Relaxed point defects in Ba2AlNbO6 (R-3m)

Each is one defect in a periodic cell, named by the atoms that it adds and removes. Nearby atoms may have rearranged, and its site needn't be the most stable one. Unless it was free, the lattice is the bulk crystal's, which may come from another functional.

One interstitial F atom (Al6Ba12FNb6O36, charge -1), loosely relaxed in r2SCAN:
61
Lattice="2.8785 1.6619 9.3672 0 9.9714 0 -8.6355 4.9857 0" pbc="T T T"
Al -8.6 5.005 0.043
Al -2.844 5.008 0.042
F -1.088 2.7 0.291
O -2.958 6.693 0.996
O -7.228 9.122 1.004
O -7.197 14.037 0.997
O -4.284 4.171 1.056
O -4.401 9.187 1.106
O -1.409 9.159 1.056
O -5.759 11.539 1.106
O 0.286 1.323 1.413
O -1.59 4.577 1.416
Ba 0.013 6.632 1.445
Ba -5.763 6.667 1.444
Ba -2.993 11.567 1.476
Nb -0.086 3.278 1.973
Nb -2.881 8.308 2.033
Nb -5.758 13.295 2.033
O -1.293 2.578 3.447
O -5.76 4.81 3.462
O 0.05 4.803 3.483
O -7.331 7.613 3.482
O -4.155 7.564 3.482
O -1.595 7.563 3.463
O -2.867 9.808 3.486
O -7.04 12.564 3.481
O -4.453 12.557 3.486
Ba -2.859 4.995 3.72
Ba -5.781 9.958 3.669
Ba 0.016 9.984 3.722
Al 0.035 3.344 4.648
Al -2.865 8.322 4.672
Al -5.739 13.301 4.671
Ba -5.748 6.66 5.638
Ba 0.016 6.65 5.637
Ba -2.838 11.655 5.622
O -4.136 9.041 5.843
O -5.751 11.841 5.842
O -1.262 4.068 5.855
O 1.322 4.087 5.884
O -2.853 6.825 5.888
O -1.566 9.05 5.876
O 1.606 9.074 5.888
O 0.013 11.831 5.856
O -4.459 14.062 5.875
Nb 0.058 3.358 7.318
Nb -2.833 8.296 7.319
Nb -5.747 13.342 7.318
Ba -5.602 10.061 7.714
Ba -2.847 4.979 7.925
Ba 0.009 10 7.926
O 1.507 2.392 8.215
O -0.054 5.096 8.213
O -2.836 10.045 8.243
O -4.233 12.466 8.242
O -4.34 7.491 8.299
O -1.372 7.464 8.273
O 1.438 7.454 8.299
O -1.446 12.46 8.29
O -5.735 15.024 8.273
Al -2.877 11.635 9.346

One interstitial F atom (Al6Ba12FNb6O36, charge +1), loosely relaxed in r2SCAN:
61
Lattice="2.8785 1.6619 9.3672 0 9.9714 0 -8.6355 4.9857 0" pbc="T T T"
Al -2.885 5.081 0.065
O 0.005 1.63 0.965
O -7.14 9.176 1.009
O -1.391 9.198 1.009
O -5.725 11.605 1.001
O -7.235 14.158 1.033
O -1.48 4.218 1.067
O -4.264 4.269 1.14
O -2.867 6.645 1.052
O -4.364 9.195 1.055
Ba -5.737 6.649 1.393
Ba 0.012 6.663 1.369
Ba -2.867 11.633 1.415
Nb 0.014 3.32 1.944
Nb -2.861 8.353 2.009
Nb -5.751 13.308 1.999
O -1.288 2.546 3.402
O 0.035 4.784 3.424
O -7.359 7.527 3.377
O -4.149 7.571 3.435
O -1.575 7.589 3.414
O -2.868 9.807 3.448
O -7.028 12.544 3.419
O -4.464 12.534 3.433
O -5.759 4.801 3.458
Ba -5.713 9.98 3.575
Ba 0.029 9.963 3.621
Ba -2.86 4.978 3.655
Al -0.016 3.272 4.532
Al -2.872 8.308 4.639
Al -5.734 13.279 4.638
Ba -0.004 6.723 5.468
F 1.474 3.938 5.587
Ba -5.68 6.579 5.573
Ba -2.91 11.598 5.569
O -1.172 4.019 5.797
O -2.835 6.804 5.825
O -4.139 9.038 5.841
O -1.56 9.047 5.833
O 1.605 9.029 5.844
O -5.758 11.777 5.839
O 0.087 11.801 5.81
O -4.443 14.009 5.831
Nb -0.042 3.157 7.233
Nb -2.821 8.28 7.268
Nb -5.768 13.245 7.272
O 0.585 5.059 7.427
Ba -2.92 4.964 7.866
Ba -5.586 9.937 7.9
Ba 0.036 9.902 7.917
O 1.513 2.469 8.167
O -4.321 7.417 8.216
O -2.828 9.989 8.249
O -4.243 12.417 8.215
O -1.477 12.368 8.21
O -5.741 14.989 8.221
O -1.35 7.46 8.256
O 1.414 7.461 8.302
O -0.285 5.028 8.588
Al -5.734 6.633 9.29
Al -2.866 11.623 9.317

One interstitial F atom (Al6Ba12FNb6O36, atomic moments summing to 0.9 μB), loosely relaxed in r2SCAN:
61
Lattice="2.8785 1.6619 9.3672 0 9.9714 0 -8.6355 4.9857 0" pbc="T T T"
Al -8.597 4.999 0.038
Al -2.848 5.014 0.038
F -1.124 2.675 0.251
O -2.938 6.688 0.997
O -7.246 9.113 0.992
O -7.192 14.056 0.998
O -4.273 4.183 1.068
O -4.392 9.181 1.103
O -1.394 9.166 1.068
O -5.76 11.551 1.101
O 0.29 1.346 1.421
O -1.568 4.565 1.42
Ba 0.031 6.646 1.415
Ba -5.744 6.676 1.415
Ba -3.011 11.557 1.493
Nb -0.117 3.257 1.901
Nb -2.872 8.303 2.033
Nb -5.759 13.306 2.033
O -1.261 2.596 3.443
O 0.18 4.737 3.469
O -5.774 4.838 3.466
O -1.575 7.539 3.466
O -4.148 7.56 3.476
O -7.322 7.759 3.469
O -2.851 9.797 3.495
O -7.041 12.571 3.475
O -4.455 12.577 3.494
Ba -2.908 4.999 3.732
Ba -0.004 9.94 3.732
Ba -5.706 10.001 3.69
Al -0.021 3.312 4.693
Al -2.859 8.302 4.673
Al -5.753 13.316 4.672
Ba -2.841 11.655 5.65
Ba 0.019 6.649 5.68
Ba -5.747 6.664 5.68
O -1.279 4.068 5.848
O -4.131 9.042 5.836
O -5.748 11.845 5.835
O 0.005 11.816 5.848
O 1.293 4.071 5.868
O -2.86 6.818 5.89
O -1.564 9.039 5.879
O 1.596 9.071 5.89
O -4.469 14.07 5.879
Nb 0.049 3.352 7.343
Nb -2.839 8.297 7.316
Nb -5.749 13.337 7.315
Ba -5.619 10.052 7.688
Ba -2.848 4.981 7.921
Ba 0.011 10 7.921
O 1.503 2.385 8.207
O -0.062 5.095 8.207
O -2.842 10.042 8.245
O -4.239 12.46 8.245
O 1.431 7.445 8.296
O -4.351 7.49 8.297
O -1.379 7.469 8.285
O -1.451 12.457 8.285
O -5.735 15.014 8.286
Al -2.885 11.63 9.35
